Relaxed structures from a DFT study of these cases:
- tricarbonyl(1,3-cyclohexadiene)ruthenium adsorbed on Cu2O(100) with 5.6 bridging OH per nm² (a model of copper's native oxide)
- the reaction Ru(chd)(CO)3 → Ru(chd)(CO)2* + CO (Ru(chd)(CO)3 = tricarbonyl(1,3-cyclohexadiene)ruthenium) on Cu2O(100) with 5.6 bridging OH per nm² (a model of copper's native oxide)
- the reaction O-H* + Ru(chd)(CO)3 → O-Ru(CO)3(chd·H)* (Ru(chd)(CO)3 = tricarbonyl(1,3-cyclohexadiene)ruthenium) on Cu2O(100) with 5.6 bridging OH per nm² (a model of copper's native oxide)
- the reaction Ru(chd)(CO)3 → C9H7O3Ru* + H* (by C-H scission; Ru(chd)(CO)3 = tricarbonyl(1,3-cyclohexadiene)ruthenium) on Cu2O(100) with 5.6 bridging OH per nm² (a model of copper's native oxide)

They can include metastable forms and reference structures, such as a clean host or a free molecule. Learned potentials proposed many of the starting structures, and made any amorphous part.

A slab (C9Cu64H24O43Ru), relaxed in r2SCAN+rVV10 with the first 56 atoms held:
141
Lattice="11.9648 0 0 0 11.9648 0 0 0 30" pbc="T T F"
H 2.984 0.804 6.008
H 8.967 0.816 6.012
H 5.975 3.802 6.002
H 11.955 3.81 6.005
H 2.991 6.791 6.003
H 8.97 6.787 6
H -0.001 9.783 6.015
H 5.982 9.79 6.003
O 5.976 2.989 6.521
O 11.957 2.994 6.521
O 2.989 5.976 6.522
O 8.971 5.975 6.521
O 5.98 8.975 6.521
O 11.962 8.967 6.53
O 2.984 11.954 6.526
O 8.966 11.963 6.525
Cu 1.565 0.014 7.71
Cu 4.402 0.014 7.711
Cu 7.549 0.019 7.712
Cu 10.384 0.017 7.71
Cu 1.411 3.013 7.706
Cu 4.558 3.011 7.706
Cu 7.394 3.013 7.707
Cu 10.54 3.014 7.707
Cu 1.57 6.001 7.706
Cu 4.406 5.999 7.708
Cu 7.552 5.999 7.706
Cu 10.388 6.001 7.708
Cu 1.416 8.988 7.714
Cu 4.563 8.997 7.706
Cu 7.397 8.995 7.708
Cu 10.542 8.988 7.713
O 5.975 0.001 8.656
O 2.984 2.988 8.651
O 8.967 2.99 8.653
O 5.98 5.982 8.652
O 11.962 5.983 8.652
O 2.992 8.972 8.655
O 8.968 8.971 8.656
O 11.957 11.963 8.655
Cu 2.983 1.487 9.714
Cu 5.978 1.505 9.71
Cu 8.969 1.488 9.714
Cu 11.958 1.503 9.708
Cu 2.985 4.491 9.708
Cu 5.98 4.481 9.716
Cu 8.97 4.493 9.71
Cu 11.96 4.482 9.714
Cu 2.989 7.469 9.715
Cu 5.978 7.486 9.708
Cu 8.969 7.469 9.718
Cu 11.961 7.485 9.71
Cu 2.986 10.476 9.71
Cu 5.977 10.464 9.718
Cu 8.969 10.476 9.71
Cu 11.958 10.46 9.715
O 5.993 2.99 10.794
O 11.948 2.99 10.787
O 3 5.978 10.787
O 8.977 5.978 10.793
O 5.955 8.971 10.793
O 11.948 8.97 10.789
O 2.997 11.961 10.789
O 8.974 11.962 10.791
Cu 10.443 8.967 11.843
Cu 1.513 0.01 11.871
Cu 10.466 0.019 11.867
Cu 1.478 2.984 11.854
Cu 4.496 2.984 11.862
Cu 7.483 2.986 11.876
Cu 10.47 2.985 11.881
Cu 10.469 5.948 11.868
Cu 1.517 5.955 11.869
Cu 4.494 5.976 11.858
Cu 7.485 5.979 11.866
Cu 1.466 8.968 11.872
Cu 4.464 8.968 11.873
Cu 7.45 8.968 11.862
Cu 4.491 11.958 11.86
Cu 7.484 11.956 11.867
O 0.01 0.042 12.922
O 2.983 2.98 12.908
O 0.014 5.919 12.922
O 5.987 5.98 12.931
O 2.96 8.967 12.938
O 8.955 8.966 12.918
O 5.986 11.955 12.931
O 8.979 2.984 12.951
Cu 11.865 7.502 13.833
Cu 11.863 10.422 13.83
Cu 3.037 1.416 13.865
Cu 8.945 1.411 13.897
Cu 0.009 1.585 13.911
Cu 6.001 1.569 13.872
Cu 0.013 4.377 13.911
Cu 6.002 4.401 13.871
Cu 3.043 4.547 13.86
Cu 8.94 4.557 13.898
Cu 3.057 7.38 13.856
Cu 8.93 7.398 13.875
Cu 5.975 7.556 13.877
Cu 5.976 10.38 13.879
Cu 8.934 10.536 13.875
Cu 3.053 10.556 13.856
O 11.662 8.962 14.928
O 3.089 0.004 15.061
O 5.965 2.985 15.062
O 11.934 2.981 15.118
O 3.1 5.961 15.053
O 8.821 5.984 15.058
O 5.924 8.968 15.075
O 8.835 11.949 15.058
H 3.949 0.018 15.501
H 3.963 5.947 15.489
H 0.775 2.978 15.65
H 6.777 2.985 15.585
H 6.733 8.966 15.602
H 9.557 6.006 15.683
H 0.305 8.965 15.682
H 9.579 11.931 15.673
H 2.401 7.602 16.543
H 2.479 10.16 16.463
O 10.869 11.287 17.298
O 10.748 6.762 17.377
C 2.458 8.201 17.446
C 2.501 9.616 17.402
C 11.424 7.617 17.74
C 11.502 10.41 17.686
Ru 0.624 8.996 18.369
C 2.432 10.266 18.676
H 2.299 11.343 18.656
H 2.155 6.572 18.807
C 2.353 7.639 18.759
H 4.282 10.081 19.726
H 4.214 7.779 19.795
C 3.249 9.731 19.832
C 3.204 8.196 19.88
C 0.067 9.06 20.197
H 2.81 7.851 20.837
H 2.877 10.157 20.765
O 11.761 9.099 21.308

A slab (C9Cu64H24O43Ru), relaxed in r2SCAN+rVV10 with the first 56 atoms held:
141
Lattice="11.9648 0 0 0 11.9648 0 0 0 30" pbc="T T F"
H 2.984 0.804 6.008
H 8.967 0.816 6.012
H 5.975 3.802 6.002
H 11.955 3.81 6.005
H 2.991 6.791 6.003
H 8.97 6.787 6
H -0.001 9.783 6.015
H 5.982 9.79 6.003
O 5.976 2.989 6.521
O 11.957 2.994 6.521
O 2.989 5.976 6.522
O 8.971 5.975 6.521
O 5.98 8.975 6.521
O 11.962 8.967 6.53
O 2.984 11.954 6.526
O 8.966 11.963 6.525
Cu 1.565 0.014 7.71
Cu 4.402 0.014 7.711
Cu 7.549 0.019 7.712
Cu 10.384 0.017 7.71
Cu 1.411 3.013 7.706
Cu 4.558 3.011 7.706
Cu 7.394 3.013 7.707
Cu 10.54 3.014 7.707
Cu 1.57 6.001 7.706
Cu 4.406 5.999 7.708
Cu 7.552 5.999 7.706
Cu 10.388 6.001 7.708
Cu 1.416 8.988 7.714
Cu 4.563 8.997 7.706
Cu 7.397 8.995 7.708
Cu 10.542 8.988 7.713
O 5.975 0.001 8.656
O 2.984 2.988 8.651
O 8.967 2.99 8.653
O 5.98 5.982 8.652
O 11.962 5.983 8.652
O 2.992 8.972 8.655
O 8.968 8.971 8.656
O 11.957 11.963 8.655
Cu 2.983 1.487 9.714
Cu 5.978 1.505 9.71
Cu 8.969 1.488 9.714
Cu 11.958 1.503 9.708
Cu 2.985 4.491 9.708
Cu 5.98 4.481 9.716
Cu 8.97 4.493 9.71
Cu 11.96 4.482 9.714
Cu 2.989 7.469 9.715
Cu 5.978 7.486 9.708
Cu 8.969 7.469 9.718
Cu 11.961 7.485 9.71
Cu 2.986 10.476 9.71
Cu 5.977 10.464 9.718
Cu 8.969 10.476 9.71
Cu 11.958 10.46 9.715
O 5.953 2.99 10.794
O 11.952 2.989 10.787
O 3 5.977 10.786
O 8.989 5.978 10.795
O 6.002 8.971 10.791
O 11.945 8.97 10.79
O 2.987 11.963 10.789
O 8.964 11.962 10.791
Cu 10.449 2.988 11.844
Cu 1.479 8.97 11.849
Cu 4.481 0.001 11.86
Cu 7.469 0.001 11.861
Cu 1.468 2.986 11.875
Cu 4.462 2.989 11.875
Cu 7.451 2.996 11.859
Cu 1.52 5.98 11.874
Cu 4.497 5.976 11.856
Cu 7.5 5.975 11.872
Cu 10.484 5.985 11.871
Cu 4.503 8.975 11.855
Cu 7.489 8.961 11.876
Cu 10.471 8.962 11.886
Cu 1.503 11.948 11.87
Cu 10.453 11.935 11.868
O 5.975 0.003 12.931
O 2.961 2.993 12.942
O 8.957 2.999 12.914
O 0.023 5.989 12.935
O 5.994 5.976 12.926
O 2.988 8.985 12.895
O 11.963 11.91 12.921
O 8.98 8.957 12.957
Cu 11.87 4.4 13.846
Cu 3.054 4.602 13.834
Cu 3.051 1.399 13.854
Cu 8.894 1.425 13.861
Cu 11.836 1.514 13.852
Cu 5.985 1.583 13.875
Cu 5.995 4.406 13.88
Cu 8.983 4.562 13.883
Cu 3.049 7.425 13.855
Cu 8.992 7.385 13.905
Cu 0.026 7.552 13.895
Cu 6.004 7.552 13.87
Cu 0.022 10.362 13.902
Cu 5.996 10.386 13.868
Cu 3.041 10.542 13.862
Cu 8.905 10.535 13.891
O 8.731 0.006 15.031
O 11.64 2.958 14.97
O 3.096 6.014 15.044
O 5.976 2.995 15.079
O 8.953 5.967 15.085
O 0.002 8.956 15.097
O 5.975 8.968 15.059
O 3.076 11.951 15.057
H 3.955 6.018 15.487
H 3.925 11.944 15.518
H 6.809 2.989 15.567
H 9.756 5.96 15.622
H 0.819 8.948 15.611
H 6.793 8.972 15.573
H 9.418 0.04 15.707
H 0.29 2.934 15.718
H 2.605 3.574 15.967
H 1.607 1.375 16.558
H 3.859 2.628 16.724
C 2.901 3.123 16.922
O 11.453 5.509 17.003
C 1.874 2.092 17.331
O 10.169 1.039 17.518
C 11.735 4.555 17.577
H 2.744 5.179 17.594
C 10.917 1.796 17.948
C 3.054 4.21 17.992
H 4.106 4.316 18.286
Ru 0.269 3.016 18.588
C 1.917 1.569 18.667
H 1.724 0.53 18.906
C 2.231 3.888 19.222
C 2.121 2.538 19.678
H 2.214 4.657 19.988
C 11.24 3.459 20.165
H 2.069 2.274 20.727
O 10.656 3.729 21.112

A slab (C9Cu64H24O43Ru), relaxed in r2SCAN+rVV10 with the first 56 atoms held:
141
Lattice="11.9648 0 0 0 11.9648 0 0 0 30" pbc="T T F"
H 2.984 0.804 6.008
H 8.967 0.816 6.012
H 5.975 3.802 6.002
H 11.955 3.81 6.005
H 2.991 6.791 6.003
H 8.97 6.787 6
H -0.001 9.783 6.015
H 5.982 9.79 6.003
O 5.976 2.989 6.521
O 11.957 2.994 6.521
O 2.989 5.976 6.522
O 8.971 5.975 6.521
O 5.98 8.975 6.521
O 11.962 8.967 6.53
O 2.984 11.954 6.526
O 8.966 11.963 6.525
Cu 1.565 0.014 7.71
Cu 4.402 0.014 7.711
Cu 7.549 0.019 7.712
Cu 10.384 0.017 7.71
Cu 1.411 3.013 7.706
Cu 4.558 3.011 7.706
Cu 7.394 3.013 7.707
Cu 10.54 3.014 7.707
Cu 1.57 6.001 7.706
Cu 4.406 5.999 7.708
Cu 7.552 5.999 7.706
Cu 10.388 6.001 7.708
Cu 1.416 8.988 7.714
Cu 4.563 8.997 7.706
Cu 7.397 8.995 7.708
Cu 10.542 8.988 7.713
O 5.975 0.001 8.656
O 2.984 2.988 8.651
O 8.967 2.99 8.653
O 5.98 5.982 8.652
O 11.962 5.983 8.652
O 2.992 8.972 8.655
O 8.968 8.971 8.656
O 11.957 11.963 8.655
Cu 2.983 1.487 9.714
Cu 5.978 1.505 9.71
Cu 8.969 1.488 9.714
Cu 11.958 1.503 9.708
Cu 2.985 4.491 9.708
Cu 5.98 4.481 9.716
Cu 8.97 4.493 9.71
Cu 11.96 4.482 9.714
Cu 2.989 7.469 9.715
Cu 5.978 7.486 9.708
Cu 8.969 7.469 9.718
Cu 11.961 7.485 9.71
Cu 2.986 10.476 9.71
Cu 5.977 10.464 9.718
Cu 8.969 10.476 9.71
Cu 11.958 10.46 9.715
O 5.978 2.99 10.792
O 11.962 2.989 10.788
O 2.98 5.978 10.787
O 8.973 5.978 10.794
O 5.99 8.97 10.789
O 11.96 8.969 10.791
O 2.987 11.963 10.792
O 8.962 11.963 10.791
Cu 1.49 2.976 11.862
Cu 4.489 2.977 11.867
Cu 7.474 2.983 11.861
Cu 10.471 2.979 11.862
Cu 1.491 5.976 11.865
Cu 4.475 5.983 11.858
Cu 7.479 5.98 11.866
Cu 10.466 5.974 11.87
Cu 1.49 8.988 11.86
Cu 4.501 8.992 11.861
Cu 7.478 8.971 11.869
Cu 10.475 8.97 11.873
Cu 10.455 11.948 11.863
Cu 1.498 11.955 11.869
Cu 4.474 11.96 11.874
Cu 7.476 11.952 11.873
O 2.989 2.972 12.928
O 8.973 2.974 12.925
O 0 5.967 12.939
O 5.974 5.985 12.922
O 2.997 9.031 12.913
O 8.976 8.982 12.934
O 5.976 11.942 12.936
O 11.958 11.931 12.922
Cu 2.98 4.598 13.796
Cu 2.966 1.392 13.872
Cu 8.977 1.405 13.879
Cu 6.024 1.549 13.878
Cu 11.936 1.539 13.866
Cu 6.002 4.407 13.86
Cu 11.95 4.388 13.878
Cu 8.978 4.55 13.866
Cu 8.985 7.407 13.873
Cu 0.014 7.541 13.885
Cu 3 7.459 13.851
Cu 5.977 7.548 13.885
Cu 0.011 10.369 13.887
Cu 5.989 10.378 13.895
Cu 8.976 10.547 13.89
Cu 2.983 10.575 13.903
O 6.01 2.981 15.043
O 11.865 2.957 15.045
O 2.915 6.016 14.988
O 8.922 5.977 15.034
O 2.919 0.011 15.107
O 5.941 8.959 15.077
O 11.949 8.955 15.075
O 8.935 11.962 15.078
H 3.724 0.024 15.639
H 0.675 2.932 15.623
H 6.828 3.015 15.556
H 3.668 5.983 15.596
H 9.691 5.971 15.616
H 0.791 8.954 15.605
H 6.739 8.951 15.62
H 9.74 11.963 15.609
H 3.695 3.203 15.794
H 1.721 4.628 16.564
C 3.275 3.109 16.791
C 2.172 3.892 17.222
O 6.812 4.891 17.31
H 4.845 1.863 17.542
C 5.728 4.779 17.668
C 3.903 2.331 17.815
H 2.681 0.652 18.31
Ru 3.958 4.501 18.334
C 3.536 6.37 18.353
O 3.245 7.479 18.36
C 1.858 3.78 18.613
C 3.043 1.566 18.797
H 1.135 4.49 19.002
H 0.909 1.92 19.056
C 1.859 2.42 19.277
H 3.654 1.244 19.642
C 4.413 4.253 20.172
H 1.89 2.549 20.36
O 4.635 4.045 21.275

A slab (C9Cu64H24O43Ru), relaxed in r2SCAN+rVV10 with the first 56 atoms held:
141
Lattice="11.9648 0 0 0 11.9648 0 0 0 30" pbc="T T F"
H 2.984 0.804 6.008
H 8.967 0.816 6.012
H 5.975 3.802 6.002
H 11.955 3.81 6.005
H 2.991 6.791 6.003
H 8.97 6.787 6
H -0.001 9.783 6.015
H 5.982 9.79 6.003
O 5.976 2.989 6.521
O 11.957 2.994 6.521
O 2.989 5.976 6.522
O 8.971 5.975 6.521
O 5.98 8.975 6.521
O 11.962 8.967 6.53
O 2.984 11.954 6.526
O 8.966 11.963 6.525
Cu 1.565 0.014 7.71
Cu 4.402 0.014 7.711
Cu 7.549 0.019 7.712
Cu 10.384 0.017 7.71
Cu 1.411 3.013 7.706
Cu 4.558 3.011 7.706
Cu 7.394 3.013 7.707
Cu 10.54 3.014 7.707
Cu 1.57 6.001 7.706
Cu 4.406 5.999 7.708
Cu 7.552 5.999 7.706
Cu 10.388 6.001 7.708
Cu 1.416 8.988 7.714
Cu 4.563 8.997 7.706
Cu 7.397 8.995 7.708
Cu 10.542 8.988 7.713
O 5.975 0.001 8.656
O 2.984 2.988 8.651
O 8.967 2.99 8.653
O 5.98 5.982 8.652
O 11.962 5.983 8.652
O 2.992 8.972 8.655
O 8.968 8.971 8.656
O 11.957 11.963 8.655
Cu 2.983 1.487 9.714
Cu 5.978 1.505 9.71
Cu 8.969 1.488 9.714
Cu 11.958 1.503 9.708
Cu 2.985 4.491 9.708
Cu 5.98 4.481 9.716
Cu 8.97 4.493 9.71
Cu 11.96 4.482 9.714
Cu 2.989 7.469 9.715
Cu 5.978 7.486 9.708
Cu 8.969 7.469 9.718
Cu 11.961 7.485 9.71
Cu 2.986 10.476 9.71
Cu 5.977 10.464 9.718
Cu 8.969 10.476 9.71
Cu 11.958 10.46 9.715
O 6 2.991 10.79
O 11.958 2.99 10.788
O 2.979 5.977 10.785
O 8.97 5.977 10.795
O 5.998 8.97 10.787
O 11.936 8.969 10.792
O 2.995 11.963 10.795
O 8.962 11.962 10.792
Cu 1.475 5.978 11.841
Cu 4.481 5.976 11.846
Cu 1.475 9.015 11.847
Cu 4.501 9.017 11.848
Cu 4.489 0.006 11.873
Cu 7.483 0.001 11.882
Cu 1.492 2.945 11.851
Cu 4.511 2.957 11.862
Cu 7.484 2.985 11.872
Cu 10.476 2.978 11.874
Cu 7.481 5.978 11.874
Cu 10.463 5.973 11.87
Cu 7.473 8.966 11.882
Cu 10.457 8.966 11.883
Cu 10.454 11.948 11.867
Cu 1.499 11.954 11.867
O 5.986 0.019 12.949
O 3.002 2.908 12.905
O 8.98 2.971 12.94
O 5.971 5.976 12.922
O 11.963 5.966 12.935
O 2.991 9.086 12.886
O 11.958 11.939 12.925
O 8.963 8.968 12.955
Cu 2.953 4.521 13.77
Cu 2.953 7.481 13.764
Cu 3.014 1.384 13.923
Cu 8.998 1.404 13.894
Cu 0.01 1.547 13.87
Cu 6.008 1.59 13.9
Cu 0.045 4.384 13.873
Cu 5.995 4.412 13.881
Cu 9.026 4.544 13.881
Cu 9.016 7.391 13.888
Cu 0.034 7.545 13.88
Cu 5.921 7.558 13.856
Cu 0.025 10.378 13.893
Cu 5.963 10.409 13.892
Cu 8.98 10.541 13.9
Cu 2.997 10.605 13.914
O 2.819 6.004 14.848
O 5.858 8.973 15.047
O 0.024 2.962 15.061
O 6.004 3.01 15.094
O 9.026 5.963 15.058
O 0.003 8.958 15.071
O 8.965 11.958 15.087
O 2.966 0.011 15.156
H 3.491 6.007 15.547
H 0.849 2.92 15.561
H 6.845 3.02 15.569
H 9.844 5.969 15.57
H 6.632 8.931 15.623
H 0.794 8.954 15.625
H 9.779 11.95 15.605
H 3.784 11.958 15.67
H 3.954 3.627 16.334
H 1.667 4.73 16.672
O 6.508 6.554 16.962
C 3.554 3.837 17.322
O 2.349 8.339 17.259
C 5.481 6.293 17.399
C 2.279 4.426 17.516
C 2.924 7.411 17.615
Ru 3.815 5.829 18.222
H 5.365 3.386 18.373
C 4.33 3.681 18.516
C 1.961 4.761 18.869
H 1.068 5.36 19.019
H 3.586 2.061 19.696
C 3.67 3.152 19.772
H 1.509 3.013 20.007
C 2.286 3.786 19.979
C 4.249 6.382 19.997
H 4.317 3.349 20.629
H 2.237 4.303 20.939
O 4.472 6.657 21.086

A slab (C9Cu64H24O43Ru), relaxed in r2SCAN+rVV10 with the first 56 atoms held:
141
Lattice="11.9648 0 0 0 11.9648 0 0 0 30" pbc="T T F"
H 2.984 0.804 6.008
H 8.967 0.816 6.012
H 5.975 3.802 6.002
H 11.955 3.81 6.005
H 2.991 6.791 6.003
H 8.97 6.787 6
H -0.001 9.783 6.015
H 5.982 9.79 6.003
O 5.976 2.989 6.521
O 11.957 2.994 6.521
O 2.989 5.976 6.522
O 8.971 5.975 6.521
O 5.98 8.975 6.521
O 11.962 8.967 6.53
O 2.984 11.954 6.526
O 8.966 11.963 6.525
Cu 1.565 0.014 7.71
Cu 4.402 0.014 7.711
Cu 7.549 0.019 7.712
Cu 10.384 0.017 7.71
Cu 1.411 3.013 7.706
Cu 4.558 3.011 7.706
Cu 7.394 3.013 7.707
Cu 10.54 3.014 7.707
Cu 1.57 6.001 7.706
Cu 4.406 5.999 7.708
Cu 7.552 5.999 7.706
Cu 10.388 6.001 7.708
Cu 1.416 8.988 7.714
Cu 4.563 8.997 7.706
Cu 7.397 8.995 7.708
Cu 10.542 8.988 7.713
O 5.975 0.001 8.656
O 2.984 2.988 8.651
O 8.967 2.99 8.653
O 5.98 5.982 8.652
O 11.962 5.983 8.652
O 2.992 8.972 8.655
O 8.968 8.971 8.656
O 11.957 11.963 8.655
Cu 2.983 1.487 9.714
Cu 5.978 1.505 9.71
Cu 8.969 1.488 9.714
Cu 11.958 1.503 9.708
Cu 2.985 4.491 9.708
Cu 5.98 4.481 9.716
Cu 8.97 4.493 9.71
Cu 11.96 4.482 9.714
Cu 2.989 7.469 9.715
Cu 5.978 7.486 9.708
Cu 8.969 7.469 9.718
Cu 11.961 7.485 9.71
Cu 2.986 10.476 9.71
Cu 5.977 10.464 9.718
Cu 8.969 10.476 9.71
Cu 11.958 10.46 9.715
O 5.973 2.99 10.792
O 11.963 2.989 10.786
O 3.013 5.977 10.79
O 8.954 5.978 10.79
O 0.006 8.97 10.79
O 5.998 8.97 10.793
O 2.96 11.962 10.794
O 8.965 11.963 10.789
Cu 10.454 5.973 11.849
Cu 7.461 11.96 11.845
Cu 1.491 2.98 11.858
Cu 4.478 2.982 11.861
Cu 7.464 3.014 11.867
Cu 10.478 3.001 11.867
Cu 1.514 5.968 11.853
Cu 4.499 5.985 11.875
Cu 7.48 5.985 11.886
Cu 1.504 8.967 11.857
Cu 4.509 8.97 11.87
Cu 7.491 8.963 11.872
Cu 10.49 8.967 11.878
Cu 1.472 11.957 11.878
Cu 4.46 11.952 11.857
Cu 10.444 11.96 11.879
O 2.983 2.978 12.932
O 8.974 3.041 12.918
O -0.001 5.956 12.893
O 3.003 8.969 12.924
O 8.993 8.964 12.939
O 5.966 11.949 12.912
O 11.936 11.951 12.947
O 5.99 5.991 12.957
Cu 0.064 10.339 13.835
Cu 2.996 1.398 13.875
Cu 8.852 1.473 13.852
Cu 0.066 1.579 13.859
Cu 5.904 1.558 13.86
Cu 0.058 4.4 13.862
Cu 5.913 4.413 13.89
Cu 3.007 4.56 13.867
Cu 8.996 4.587 13.901
Cu 3.016 7.394 13.869
Cu 9 7.399 13.896
Cu 0.057 7.514 13.854
Cu 5.999 7.564 13.905
Cu 5.989 10.387 13.881
Cu 3.005 10.539 13.878
Cu 8.881 10.552 13.851
O 8.655 0.032 14.973
O 5.743 2.977 15.03
O 0.102 8.925 15.043
O 0.096 2.993 15.06
O 2.986 5.978 15.059
O 8.976 5.993 15.096
O 5.953 8.983 15.083
O 2.989 11.95 15.078
H 0.947 3 15.518
H 0.959 8.92 15.49
H 3.805 5.974 15.572
H 9.792 5.999 15.611
H 6.751 8.993 15.628
H 3.824 11.955 15.564
H 9.273 0.06 15.718
H 6.435 2.946 15.702
H 11.522 11.278 16.006
H 10.655 1.584 16.549
H 0.871 0.222 16.704
C 11.86 11.744 16.939
O 8.393 9.515 17.048
C 10.891 0.869 17.334
O 7.298 2.111 17.493
C 8.697 10.47 17.61
H 11.657 9.71 17.665
C 7.998 1.317 17.937
C 0.019 10.683 18.039
H 1.067 10.563 18.342
Ru 9.247 0.04 18.602
C 10.959 1.413 18.661
H 10.813 2.463 18.881
C 11.164 11.057 19.257
C 11.113 0.454 19.69
H 11.111 10.303 20.035
C 8.221 11.637 20.18
H 11.069 0.739 20.734
O 7.614 11.419 21.126

A slab (C9Cu64H24O43Ru), relaxed in r2SCAN+rVV10 with the first 56 atoms held:
141
Lattice="11.9648 0 0 0 11.9648 0 0 0 30" pbc="T T F"
H 2.984 0.804 6.008
H 8.967 0.816 6.012
H 5.975 3.802 6.002
H 11.955 3.81 6.005
H 2.991 6.791 6.003
H 8.97 6.787 6
H -0.001 9.783 6.015
H 5.982 9.79 6.003
O 5.976 2.989 6.521
O 11.957 2.994 6.521
O 2.989 5.976 6.522
O 8.971 5.975 6.521
O 5.98 8.975 6.521
O 11.962 8.967 6.53
O 2.984 11.954 6.526
O 8.966 11.963 6.525
Cu 1.565 0.014 7.71
Cu 4.402 0.014 7.711
Cu 7.549 0.019 7.712
Cu 10.384 0.017 7.71
Cu 1.411 3.013 7.706
Cu 4.558 3.011 7.706
Cu 7.394 3.013 7.707
Cu 10.54 3.014 7.707
Cu 1.57 6.001 7.706
Cu 4.406 5.999 7.708
Cu 7.552 5.999 7.706
Cu 10.388 6.001 7.708
Cu 1.416 8.988 7.714
Cu 4.563 8.997 7.706
Cu 7.397 8.995 7.708
Cu 10.542 8.988 7.713
O 5.975 0.001 8.656
O 2.984 2.988 8.651
O 8.967 2.99 8.653
O 5.98 5.982 8.652
O 11.962 5.983 8.652
O 2.992 8.972 8.655
O 8.968 8.971 8.656
O 11.957 11.963 8.655
Cu 2.983 1.487 9.714
Cu 5.978 1.505 9.71
Cu 8.969 1.488 9.714
Cu 11.958 1.503 9.708
Cu 2.985 4.491 9.708
Cu 5.98 4.481 9.716
Cu 8.97 4.493 9.71
Cu 11.96 4.482 9.714
Cu 2.989 7.469 9.715
Cu 5.978 7.486 9.708
Cu 8.969 7.469 9.718
Cu 11.961 7.485 9.71
Cu 2.986 10.476 9.71
Cu 5.977 10.464 9.718
Cu 8.969 10.476 9.71
Cu 11.958 10.46 9.715
O 0 2.99 10.791
O 5.979 2.99 10.793
O 3.009 5.977 10.786
O 8.968 5.977 10.793
O 5.967 8.971 10.793
O 11.954 8.97 10.789
O 3.001 11.961 10.788
O 8.954 11.962 10.791
Cu 10.446 8.97 11.839
Cu 1.51 0.033 11.858
Cu 10.453 0.037 11.855
Cu 1.494 2.987 11.866
Cu 4.495 2.982 11.877
Cu 7.47 2.981 11.868
Cu 10.476 2.984 11.872
Cu 10.471 5.941 11.853
Cu 1.523 5.951 11.862
Cu 4.493 5.979 11.871
Cu 7.484 5.972 11.878
Cu 1.483 8.969 11.858
Cu 4.479 8.969 11.876
Cu 7.464 8.965 11.86
Cu 4.48 11.954 11.877
Cu 7.47 11.959 11.876
O 0.002 0.099 12.9
O 2.994 2.979 12.936
O 8.972 2.974 12.932
O 0.015 5.908 12.907
O 5.986 5.971 12.943
O 2.974 8.965 12.93
O 8.965 8.961 12.924
O 5.974 11.96 12.946
Cu 11.903 7.52 13.778
Cu 11.911 10.471 13.796
Cu 2.997 1.411 13.893
Cu 8.978 1.409 13.892
Cu 0.02 1.622 13.92
Cu 5.998 1.568 13.891
Cu 0.036 4.365 13.901
Cu 6.007 4.398 13.889
Cu 3.024 4.548 13.887
Cu 8.999 4.546 13.877
Cu 2.999 7.377 13.855
Cu 9.012 7.381 13.867
Cu 6.046 7.545 13.884
Cu 6.035 10.383 13.884
Cu 8.978 10.539 13.871
Cu 2.968 10.55 13.863
O 11.716 8.993 14.865
O 5.988 2.985 15.08
O 3.025 5.972 15.069
O 9.009 5.965 15.063
O 6.071 8.963 15.066
O 2.945 11.954 15.072
O 8.925 11.951 15.064
O 0.014 3.001 15.152
H 9.843 5.945 15.55
H 3.873 5.997 15.531
H 6.913 8.971 15.538
H 0.85 2.991 15.635
H 6.81 2.979 15.587
H 0.337 8.967 15.635
H 3.76 11.932 15.59
H 9.706 11.94 15.633
H 0.6 6.243 16.143
O 3.165 8.861 16.611
H 10.658 7.747 16.712
H 11.45 5.287 17.107
C 0.166 6.149 17.145
C 2.217 8.916 17.252
O 11.108 11.294 17.265
C 11.344 7.398 17.48
H 2.251 5.928 17.684
C 11.7 10.421 17.717
C 1.276 5.904 18.175
Ru 0.706 8.932 18.424
H 1.178 4.907 18.622
C 10.943 7.633 18.836
H 9.99 8.069 19.107
C 1.237 6.94 19.279
C 11.945 7.382 19.802
C 1.521 10 19.788
H 2.063 6.902 19.983
O 2.014 10.624 20.613
H 11.794 7.626 20.847
